Relaxed structures from a DFT study of a Si dangling bond (backed by three Si, a model of the Pb1 centre) near the interface of SiO2 on Si(001)

They can include metastable forms and reference structures, such as a clean host or a free molecule. Learned potentials proposed many of the starting structures, and made any amorphous part.

A reaction's end (H8O87Si166), relaxed in r2SCAN:
261
Lattice="12.1738 0 0 0 12.1738 0 -0.3008 0.1299 29.8115" pbc="T T T"
O 0.97 8.314 0.008
Si 9.405 11.269 0.128
O 3.83 1.362 0.225
O 6.079 5.739 0.223
Si 2.469 8.946 0.381
Si 2.273 0.916 0.541
O 10.453 10.093 0.478
Si 11.736 7.662 0.647
Si 5.297 1.902 0.736
Si 11.928 3.903 0.749
Si 4.506 5.454 0.683
Si 7.468 6.588 0.679
Si 7.172 10.594 0.684
Si 9.578 3.29 0.908
O 9.947 0.317 1.024
Si 2.337 10.969 1.683
Si 3.569 7.325 1.781
Si 7.231 8.57 1.931
Si 10.925 9.426 1.928
Si 6.137 0.082 1.97
Si 1.129 2.419 1.963
Si 12.129 5.86 2.001
Si 4.809 3.68 2.14
Si 8.457 4.973 2.061
Si 9.687 1.401 2.229
Si 1.812 6.636 3.244
Si 5.346 8.003 3.234
Si 0.534 10.406 3.171
Si 4.184 11.548 3.162
Si 9.058 9.085 3.337
Si 2.911 3.104 3.365
Si 6.668 4.277 3.418
Si 10.283 5.543 3.415
Si 7.837 0.692 3.458
Si 11.599 1.78 3.471
Si 1.152 8.535 4.543
Si 3.554 1.193 4.596
Si 6.011 6.174 4.645
Si 4.768 9.789 4.635
Si 10.904 3.674 4.723
Si 2.381 4.917 4.733
Si 8.463 10.953 4.681
Si -0.032 12.098 4.733
Si 7.229 2.485 4.807
Si 9.677 7.34 4.772
Si 1.789 0.591 6.043
Si 5.351 1.826 6.034
Si 4.222 5.523 6.046
Si 11.548 7.966 6.028
Si 2.947 9.146 5.982
Si 6.611 10.362 6.018
Si 9.086 3.071 6.1
Si 0.545 4.306 6.069
Si 7.819 6.733 6.065
Si 10.279 11.549 6.06
Si 9.686 1.222 7.412
Si 1.161 2.449 7.384
Si 4.793 3.671 7.391
Si 8.444 4.904 7.426
Si -0.058 6.134 7.409
Si 3.582 7.346 7.389
Si 7.22 8.554 7.418
Si 10.899 9.749 7.429
Si 2.371 10.95 7.399
Si 6.002 12.186 7.39
Si 7.837 0.632 8.746
Si 11.509 1.854 8.757
Si 2.974 3.073 8.753
Si 6.614 4.269 8.768
Si 10.283 5.522 8.763
Si 1.769 6.723 8.762
Si 5.403 7.935 8.777
Si 9.058 9.14 8.781
Si 0.544 10.386 8.775
Si 4.186 11.566 8.759
Si -0.061 0.049 10.13
Si 3.575 1.24 10.104
Si 7.245 2.455 10.123
Si 10.909 3.69 10.118
Si 2.385 4.894 10.124
Si 5.998 6.09 10.143
Si 9.649 7.304 10.15
Si 1.135 8.543 10.11
Si 4.798 9.76 10.129
Si 8.448 10.992 10.112
Si 1.758 0.658 11.495
Si 5.404 1.842 11.457
Si 9.073 3.1 11.477
Si 0.578 4.275 11.484
Si 4.18 5.493 11.532
Si 7.824 6.678 11.52
Si 11.489 7.924 11.474
Si 2.959 9.135 11.457
Si 6.622 10.392 11.474
Si 10.27 11.623 11.468
Si 9.69 1.295 12.834
Si -0.024 6.098 12.824
Si 7.198 8.546 12.803
Si 10.841 9.766 12.784
Si 2.342 10.959 12.783
Si 6.006 12.221 12.84
Si 1.195 2.482 12.903
Si 4.816 3.634 12.859
Si 8.455 4.863 12.928
Si 3.541 7.345 12.868
Si 8.999 9.196 14.137
Si 0.508 10.326 14.106
Si 4.149 11.553 14.145
Si 7.839 0.745 14.173
Si 11.505 1.902 14.225
Si 10.364 5.51 14.198
Si 5.381 7.98 14.18
Si 3.058 3.011 14.297
Si 6.587 4.223 14.287
Si 1.745 6.696 14.266
Si -0.093 12.155 15.436
Si 5.983 6.161 15.498
Si 9.732 7.399 15.452
Si 8.375 11.065 15.454
Si 3.595 1.102 15.64
Si 10.929 3.713 15.65
Si 2.513 4.889 15.616
Si 1.057 8.546 15.575
Si 4.781 9.785 15.566
Si 7.16 2.393 15.756
Si 7.949 6.586 16.657
Si 10.286 11.44 16.739
Si 1.78 0.109 16.827
Si 2.836 9.36 16.833
Si 6.445 10.931 16.796
Si 8.896 3.552 16.901
Si 0.686 4.328 16.939
Si 11.259 8.464 16.907
Si 5.546 1.058 17.006
Si 4.314 5.574 17.029
O 8.296 5.062 17.148
O 10.739 9.959 17.277
O 2.327 10.827 17.343
O 0.414 5.79 17.609
H 4.805 4.354 17.74
H 10.042 0.154 17.908
O 7.844 7.624 17.912
O 1.27 0.772 18.227
O 1.028 3.359 18.211
O 3.073 8.432 18.179
O 6.886 10.161 18.195
O 9.237 3.102 18.442
O 11.36 7.849 18.42
Si 4.145 7.303 18.664
Si 7.032 8.673 18.823
Si 11.72 6.345 18.852
O 10.379 5.469 18.985
O 5.541 8.073 18.989
Si 1.582 2.107 19.065
Si 4.609 1.376 19.197
O 3.195 2.216 19.249
Si 9.671 4.158 19.603
O 4.33 12.045 19.784
O 3.701 6.715 20.136
O 5.619 2.163 20.196
O 0.421 6.313 20.192
O 7.857 8.802 20.205
O 8.399 4.66 20.438
O 0.788 1.997 20.475
O 10.757 3.432 20.519
H 2.119 11.05 20.559
O 6.05 5.707 20.798
Si 3.455 11.415 21.02
O 10.591 0.881 21.143
O 7.999 1.47 21.053
H 2.37 7.972 21.116
O 8.738 11.146 21.107
Si 11.532 2.209 21.201
Si 4.692 6.361 21.39
Si 6.559 2.039 21.505
Si 7.264 4.933 21.528
Si 8.132 9.705 21.518
Si 9.107 0.445 21.637
O 4.19 10.104 21.624
Si 0.519 6.913 21.685
O 1.701 8.006 21.808
O 6.748 3.519 22.131
O 11.29 7.613 22.061
O 3.353 0.369 22.183
O 5.07 7.714 22.177
O 3.982 5.269 22.343
O 6.715 9.853 22.271
O 9.185 9.041 22.529
Si 5.231 9.281 22.532
O 5.868 1.079 22.625
O 11.75 2.651 22.742
O 0.749 5.645 22.663
O 7.76 5.859 22.764
Si 4.34 1.152 23.188
O 3.915 2.706 23.16
O 9.947 4.588 23.226
Si 10.376 8.229 23.229
O 8.991 0.535 23.253
Si 3.863 4.247 23.592
Si 10.964 3.508 23.869
Si 8.922 5.662 23.874
O 9.706 7.05 24.129
O 4.972 9.47 24.128
Si 1.048 5.277 24.2
O 11.296 9.137 24.213
O 2.438 4.485 24.305
O 11.247 0.249 24.466
Si 9.794 0.937 24.589
O 4.232 0.472 24.662
O 5.027 4.547 24.69
O 10.038 2.525 24.752
O -0.117 4.294 24.765
O 1.656 12.087 24.894
O 1.097 6.635 25.056
O 4.795 7.099 25.128
O 8.323 5.122 25.267
Si 5.41 8.57 25.398
O 7.03 8.542 25.605
Si 0.196 12.191 25.589
Si 3.039 0.166 25.712
Si 11.178 9.396 25.817
O 9.009 0.442 25.888
Si 4.922 5.664 25.855
O 9.579 9.486 26.049
O -0.221 10.761 26.271
O 2.218 8.531 26.448
Si 1.081 7.377 26.487
O 0.288 1.333 26.573
O 11.83 8.148 26.641
Si 8.081 9.284 26.607
O 2.886 1.458 26.684
O 3.187 11.065 26.687
Si 7.71 5.088 26.757
O 3.648 5.319 26.767
O 6.247 5.798 26.776
O 4.746 9.101 26.782
O 7.443 10.754 26.867
O 7.392 3.574 27.205
Si 3.229 9.54 27.194
Si 8.265 12.107 27.208
Si 1.54 1.959 27.448
O 1.727 3.583 27.602
O 1.376 6.243 27.629
O 7.264 1.052 27.782
Si 2.465 5.03 27.826
O 8.722 5.865 27.757
O 8.223 8.459 27.985
Si 7.27 2.533 28.431
H 5.468 7.429 28.437
O 9.335 11.752 28.368
H 5.637 8.93 28.628
Si 8.745 7.141 28.796
O 2.933 9.451 28.781
O 1.291 1.234 28.877
O 5.503 8.111 29.116
H -0.142 4.27 29.152
H 6.088 10.636 29.231
O 5.889 2.606 29.284
O 3.182 5.123 29.278
O 10.274 7.4 29.334
O 8.563 2.824 29.35

A reaction's end (H8O87Si166), relaxed in r2SCAN:
261
Lattice="12.1738 0 0 0 12.1738 0 -0.3008 0.1299 29.8115" pbc="T T T"
O 5.988 6.095 0.113
Si 9.355 11.231 0.104
O 3.825 1.441 0.241
Si 2.48 8.965 0.409
Si 2.283 0.942 0.545
O 10.447 10.122 0.525
Si 4.5 5.56 0.639
Si 11.747 7.693 0.635
Si 5.324 1.933 0.716
Si 7.48 6.64 0.68
Si 7.117 10.524 0.685
Si 11.936 3.928 0.752
Si 9.591 3.319 0.913
O 9.816 0.345 0.955
Si 2.347 10.997 1.691
Si 3.54 7.349 1.831
Si 6.132 0.081 1.946
Si 1.134 2.441 1.959
Si 8.435 4.992 2.048
Si 12.126 5.889 1.993
Si 7.243 8.575 2.005
Si 10.939 9.438 1.951
Si 4.847 3.749 2.08
Si 9.664 1.4 2.201
Si 0.545 10.422 3.183
Si 4.193 11.567 3.166
Si 2.942 3.145 3.322
Si 1.788 6.653 3.271
Si 5.342 8.003 3.272
Si 7.828 0.692 3.447
Si 11.591 1.773 3.438
Si 6.666 4.298 3.422
Si 10.272 5.569 3.4
Si 9.083 9.094 3.374
Si 3.561 1.227 4.576
Si 1.15 8.555 4.562
Si 4.769 9.808 4.647
Si 10.891 3.676 4.69
Si 2.382 4.921 4.73
Si 6.006 6.177 4.669
Si 8.466 10.969 4.691
Si -0.03 12.117 4.734
Si 7.223 2.488 4.797
Si 9.682 7.341 4.795
Si 1.795 0.617 6.032
Si 5.349 1.839 6.031
Si 0.534 4.306 6.05
Si 11.55 7.975 6.044
Si 2.95 9.161 5.993
Si 6.613 10.373 6.026
Si 9.083 3.078 6.087
Si 4.213 5.527 6.059
Si 7.818 6.739 6.079
Si 10.283 11.564 6.064
Si 9.685 1.236 7.411
Si 1.156 2.461 7.381
Si 4.789 3.676 7.398
Si 8.444 4.904 7.428
Si -0.055 6.132 7.405
Si 3.582 7.356 7.395
Si 7.22 8.564 7.426
Si 10.896 9.761 7.436
Si 2.371 10.972 7.395
Si 6.001 12.2 7.391
Si 7.837 0.643 8.746
Si 11.508 1.863 8.758
Si 2.969 3.08 8.755
Si 6.613 4.274 8.772
Si 10.285 5.525 8.762
Si 1.768 6.726 8.764
Si 5.403 7.942 8.782
Si 9.057 9.149 8.787
Si 0.545 10.399 8.774
Si 4.186 11.577 8.761
Si -0.064 0.058 10.132
Si 3.572 1.248 10.106
Si 7.244 2.461 10.128
Si 10.909 3.697 10.121
Si 2.385 4.9 10.128
Si 5.999 6.096 10.146
Si 9.649 7.308 10.148
Si 1.134 8.55 10.106
Si 4.795 9.769 10.13
Si 8.446 11.002 10.114
Si 1.756 0.663 11.497
Si 5.402 1.847 11.46
Si 9.072 3.106 11.48
Si 0.578 4.28 11.487
Si 4.181 5.498 11.534
Si 7.826 6.682 11.521
Si 11.489 7.929 11.472
Si 2.958 9.139 11.456
Si 6.62 10.399 11.475
Si 10.268 11.629 11.469
Si 9.688 1.3 12.835
Si -0.025 6.104 12.825
Si 7.196 8.551 12.803
Si 10.839 9.769 12.782
Si 2.34 10.962 12.783
Si 6.003 12.225 12.842
Si 1.195 2.486 12.906
Si 4.816 3.639 12.863
Si 8.454 4.868 12.932
Si 3.54 7.35 12.869
Si 8.998 9.2 14.136
Si 0.506 10.326 14.104
Si 4.147 11.554 14.146
Si 7.837 0.749 14.174
Si 11.503 1.904 14.225
Si 10.364 5.514 14.201
Si 5.381 7.982 14.181
Si 3.058 3.014 14.3
Si 6.586 4.228 14.292
Si 1.744 6.699 14.267
Si -0.094 12.155 15.432
Si 5.981 6.165 15.504
Si 9.728 7.404 15.454
Si 8.375 11.068 15.454
Si 3.596 1.103 15.642
Si 10.929 3.712 15.65
Si 2.511 4.891 15.617
Si 1.056 8.548 15.576
Si 4.78 9.785 15.568
Si 7.158 2.394 15.76
Si 7.948 6.592 16.665
Si 10.287 11.443 16.739
Si 1.779 0.108 16.822
Si 2.835 9.358 16.837
Si 6.446 10.931 16.795
Si 8.895 3.555 16.901
Si 0.686 4.325 16.94
Si 11.257 8.467 16.908
Si 5.546 1.054 17.009
Si 4.311 5.574 17.033
O 8.297 5.065 17.147
O 10.74 9.963 17.277
O 2.328 10.827 17.342
O 0.401 5.787 17.602
H 4.803 4.351 17.738
H 10.043 0.158 17.906
O 7.846 7.625 17.924
O 1.26 0.771 18.216
O 1.038 3.36 18.212
O 3.068 8.427 18.181
O 6.889 10.162 18.192
O 9.238 3.103 18.44
O 11.356 7.849 18.418
Si 4.142 7.301 18.669
Si 7.028 8.676 18.829
Si 11.717 6.345 18.851
O 10.374 5.473 18.996
O 5.535 8.077 18.982
Si 1.583 2.099 19.061
Si 4.61 1.357 19.205
O 3.195 2.195 19.246
Si 9.672 4.154 19.607
O 4.339 12.025 19.792
O 3.706 6.713 20.143
O 5.617 2.152 20.199
O 0.434 6.314 20.18
O 7.837 8.81 20.218
O 8.399 4.644 20.444
O 0.789 1.982 20.468
O 10.765 3.425 20.509
H 2.139 11.007 20.559
O 6.057 5.711 20.796
Si 3.466 11.391 21.031
O 10.586 0.879 21.146
O 7.998 1.48 21.065
H 2.401 7.963 21.109
O 8.712 11.153 21.115
Si 11.536 2.202 21.197
Si 4.697 6.352 21.398
Si 6.551 2.036 21.514
Si 7.263 4.928 21.532
Si 8.124 9.706 21.534
Si 9.101 0.448 21.645
Si 0.536 6.926 21.669
O 4.21 10.098 21.66
O 1.717 8.021 21.784
O 11.31 7.632 22.04
O 6.731 3.519 22.135
O 3.345 0.356 22.18
O 5.068 7.702 22.193
O 3.996 5.245 22.338
O 6.723 9.829 22.32
O 9.205 9.05 22.517
O 5.861 1.071 22.629
Si 5.235 9.262 22.577
O 11.77 2.657 22.731
O 0.766 5.661 22.65
O 7.763 5.853 22.765
Si 4.332 1.13 23.193
O 3.896 2.68 23.166
O 9.956 4.584 23.2
Si 10.395 8.234 23.213
O 8.998 0.536 23.261
Si 3.865 4.225 23.59
Si 10.98 3.517 23.852
Si 8.941 5.662 23.861
O 9.731 7.046 24.101
Si 1.06 5.29 24.186
O 11.308 9.133 24.209
O 4.968 9.431 24.173
O 2.44 4.483 24.295
O 11.276 0.245 24.439
Si 9.828 0.941 24.579
O 4.231 0.431 24.658
O 10.065 2.53 24.738
O -0.112 4.316 24.75
O 5.025 4.5 24.693
O 1.66 12.03 24.899
O 1.117 6.648 25.044
O 4.796 7.046 25.11
O 8.369 5.13 25.266
Si 5.414 8.506 25.431
O 7.037 8.493 25.608
Si 0.198 12.16 25.582
Si 3.047 12.271 25.712
Si 11.164 9.373 25.815
O 9.081 0.455 25.899
Si 4.926 5.623 25.858
O 9.567 9.438 26.04
O -0.247 10.743 26.272
Si 1.064 7.345 26.497
O 2.204 8.488 26.543
O 0.291 1.302 26.57
O 11.816 8.12 26.636
Si 8.06 9.283 26.597
O 2.882 1.392 26.684
Si 7.734 5.092 26.745
O 3.198 10.975 26.662
O 3.643 5.278 26.762
O 6.257 5.749 26.756
O 4.765 8.976 26.84
O 7.452 10.777 26.757
O 7.454 3.567 27.184
Si 3.275 9.472 27.225
Si 8.298 12.087 27.179
Si 1.546 1.917 27.445
O 1.75 3.536 27.619
O 1.335 6.178 27.61
O 7.359 1.056 27.802
Si 2.46 5.003 27.819
O 8.717 5.898 27.757
H 4.661 0.557 28.038
O 8.203 8.5 28.004
H 5.132 12.163 28.096
O 9.332 11.642 28.341
Si 7.328 2.542 28.42
Si 8.745 7.18 28.784
O 3.062 9.407 28.846
O 1.3 1.196 28.879
O 5.944 10.307 29.142
H -0.146 4.289 29.15
O 5.941 2.626 29.273
O 8.608 2.878 29.34
O 3.166 5.164 29.274
O 10.276 7.44 29.331
H 5.066 9.93 29.264
O 0.688 8.473 29.807

A reaction's end (H8O87Si166), relaxed in HSE06:
261
Lattice="12.1738 0 0 0 12.1738 0 -0.3008 0.1299 29.8115" pbc="T T T"
O 0.976 8.329 0.039
O 5.994 6.084 0.138
Si 9.415 11.262 0.158
O 3.74 1.543 0.313
Si 2.469 8.968 0.412
O 10.495 10.128 0.526
Si 2.234 0.952 0.597
Si 5.298 1.904 0.698
Si 4.504 5.552 0.653
Si 7.48 6.621 0.707
Si 11.739 7.684 0.668
Si 7.187 10.534 0.688
Si 11.915 3.919 0.785
O 9.902 0.339 1.039
Si 9.576 3.303 0.953
Si 2.343 10.993 1.706
Si 3.538 7.351 1.829
Si 6.121 0.059 1.917
Si 1.1 2.444 2.007
Si 12.118 5.881 2.02
Si 7.248 8.576 1.995
Si 10.944 9.439 1.965
Si 4.856 3.73 2.079
Si 8.428 4.981 2.08
Si 9.665 1.405 2.259
Si 0.547 10.421 3.199
Si 4.193 11.558 3.162
Si 2.943 3.146 3.326
Si 1.791 6.651 3.277
Si 5.341 8.01 3.261
Si 7.796 0.687 3.445
Si 6.652 4.294 3.44
Si 10.266 5.567 3.421
Si 9.077 9.093 3.375
Si 11.578 1.788 3.497
Si 3.562 1.223 4.571
Si 1.149 8.552 4.568
Si 4.767 9.805 4.647
Si 10.884 3.689 4.725
Si 2.384 4.92 4.734
Si 6.003 6.186 4.666
Si 8.452 10.968 4.687
Si 7.214 2.484 4.804
Si 9.678 7.347 4.801
Si -0.036 12.11 4.751
Si 1.798 0.614 6.03
Si 5.341 1.837 6.033
Si 11.548 7.975 6.046
Si 2.949 9.159 5.993
Si 6.608 10.371 6.027
Si 9.07 3.077 6.097
Si 0.539 4.313 6.06
Si 4.214 5.533 6.057
Si 7.813 6.742 6.079
Si 10.269 11.56 6.065
Si 9.678 1.233 7.411
Si 1.155 2.459 7.376
Si 4.785 3.678 7.392
Si 8.435 4.907 7.427
Si -0.056 6.136 7.408
Si 3.579 7.356 7.394
Si 7.215 8.564 7.425
Si 10.889 9.76 7.434
Si 2.369 10.97 7.392
Si 5.995 12.198 7.388
Si 7.83 0.641 8.741
Si 11.505 1.863 8.748
Si 2.966 3.081 8.748
Si 6.606 4.275 8.767
Si 10.28 5.524 8.755
Si 1.766 6.729 8.761
Si 5.398 7.941 8.778
Si 9.052 9.147 8.783
Si 0.54 10.401 8.766
Si 4.182 11.577 8.756
Si -0.068 0.059 10.121
Si 3.568 1.248 10.096
Si 7.239 2.461 10.118
Si 10.904 3.695 10.109
Si 2.38 4.9 10.118
Si 5.992 6.094 10.138
Si 9.643 7.305 10.139
Si 1.129 8.553 10.096
Si 4.791 9.769 10.121
Si 8.441 11.001 10.104
Si 5.397 1.848 11.447
Si 2.953 9.14 11.442
Si 1.751 0.666 11.483
Si 9.068 3.105 11.465
Si 0.573 4.278 11.473
Si 4.175 5.496 11.522
Si 7.821 6.678 11.509
Si 11.484 7.928 11.457
Si 6.616 10.4 11.462
Si 10.264 11.631 11.455
Si 9.683 1.3 12.819
Si 4.809 3.639 12.848
Si -0.03 6.103 12.806
Si 3.533 7.349 12.85
Si 7.191 8.55 12.781
Si 10.835 9.77 12.761
Si 2.334 10.963 12.763
Si 6.001 12.227 12.825
Si 1.19 2.486 12.891
Si 8.448 4.863 12.917
Si 8.992 9.203 14.108
Si 0.502 10.323 14.08
Si 4.142 11.556 14.12
Si 7.831 0.752 14.157
Si 11.498 1.903 14.206
Si 10.359 5.511 14.179
Si 1.739 6.697 14.243
Si 5.376 7.981 14.155
Si 3.052 3.015 14.284
Si 6.579 4.225 14.275
Si 9.722 7.405 15.419
Si 8.373 11.068 15.427
Si -0.099 12.15 15.407
Si 5.976 6.166 15.478
Si 1.055 8.546 15.549
Si 4.775 9.787 15.532
Si 3.59 1.099 15.616
Si 10.923 3.712 15.629
Si 2.503 4.895 15.597
Si 7.146 2.392 15.743
Si 7.944 6.598 16.633
Si 10.285 11.432 16.712
Si 1.775 0.098 16.793
Si 2.837 9.355 16.804
Si 6.44 10.929 16.758
Si 8.885 3.56 16.875
Si 0.682 4.318 16.921
Si 11.254 8.457 16.872
Si 5.533 1.042 16.988
Si 4.308 5.574 17.005
O 8.294 5.072 17.107
O 10.74 9.952 17.239
O 2.329 10.821 17.306
O 0.398 5.766 17.605
H 4.797 4.349 17.705
H 10.044 0.139 17.884
O 7.847 7.633 17.889
O 3.083 8.422 18.142
O 1.259 0.755 18.189
O 1.048 3.335 18.172
O 6.878 10.159 18.153
O 9.212 3.114 18.417
O 11.344 7.835 18.378
Si 4.152 7.301 18.642
Si 11.703 6.34 18.834
Si 7.031 8.68 18.796
Si 1.577 2.081 19.034
O 10.364 5.466 18.983
O 5.545 8.07 18.952
Si 4.598 1.329 19.195
O 3.187 2.171 19.232
Si 9.657 4.151 19.587
O 4.32 12.011 19.805
O 3.722 6.724 20.122
O 5.615 2.118 20.18
O 0.4 6.327 20.173
O 7.837 8.827 20.184
O 0.768 1.97 20.433
O 8.398 4.647 20.44
O 10.744 3.402 20.478
H 2.134 10.989 20.602
O 6.072 5.738 20.803
O 10.574 0.868 21.144
O 7.987 1.465 21.079
H 2.397 7.938 21.073
O 8.707 11.148 21.125
Si 3.461 11.392 21.06
Si 11.522 2.19 21.17
Si 4.701 6.366 21.384
Si 6.538 2.027 21.501
Si 7.263 4.926 21.526
Si 8.121 9.695 21.517
Si 9.094 0.439 21.653
Si 0.531 6.938 21.656
O 1.709 8.033 21.737
O 4.215 10.123 21.715
O 6.713 3.516 22.099
O 11.32 7.645 22.062
O 3.336 0.374 22.191
O 5.039 7.707 22.205
O 3.998 5.247 22.308
O 6.727 9.801 22.31
O 9.203 9.033 22.492
O 5.847 1.084 22.633
O 0.78 5.673 22.63
Si 5.239 9.259 22.601
O 11.759 2.65 22.701
O 7.763 5.819 22.78
Si 4.322 1.152 23.196
O 3.897 2.701 23.17
O 9.97 4.588 23.202
Si 10.383 8.235 23.218
O 9 0.531 23.27
Si 3.874 4.249 23.572
Si 10.991 3.51 23.833
Si 8.947 5.65 23.866
O 9.714 7.046 24.095
Si 1.068 5.295 24.163
O 11.27 9.141 24.227
O 5.01 9.426 24.201
O 2.457 4.511 24.28
O 11.266 0.25 24.462
Si 9.822 0.947 24.586
O 4.217 0.466 24.669
O 10.073 2.531 24.727
O -0.087 4.298 24.716
O 5.039 4.538 24.663
O 1.648 12.079 24.879
O 1.107 6.646 25.026
O 4.826 7.068 25.179
O 8.402 5.117 25.28
Si 5.446 8.527 25.48
O 7.069 8.53 25.649
Si 0.199 12.171 25.589
Si 3.032 12.251 25.699
Si 11.191 9.37 25.835
O 9.072 0.466 25.911
Si 4.949 5.618 25.867
O 9.605 9.436 26.128
O -0.22 10.747 26.269
Si 1.114 7.33 26.484
O 2.296 8.421 26.526
O 0.308 1.299 26.589
O 11.883 8.135 26.638
O 3.174 10.919 26.576
Si 8.093 9.28 26.66
O 2.898 1.306 26.772
Si 7.765 5.076 26.757
O 3.68 5.226 26.766
O 6.285 5.712 26.756
O 4.818 9.021 26.891
O 7.497 10.777 26.87
O 7.5 3.553 27.209
Si 3.298 9.462 27.245
Si 8.341 12.11 27.222
Si 1.548 1.893 27.488
O 1.787 3.505 27.633
O 1.364 6.143 27.578
O 7.326 1.051 27.796
Si 2.49 4.979 27.82
O 8.732 5.892 27.772
H 4.195 0.588 28.12
O 8.192 8.479 28.054
H 5.633 12.264 28.069
Si 7.315 2.542 28.444
O 9.376 11.746 28.401
O 4.816 12.181 28.569
Si 8.749 7.155 28.819
O 2.978 9.414 28.829
O 1.268 1.192 28.918
H -0.156 4.264 29.185
O 5.91 2.629 29.256
O 3.181 5.167 29.274
H 6.163 10.328 29.256
O 8.575 2.831 29.395
O 10.273 7.425 29.361
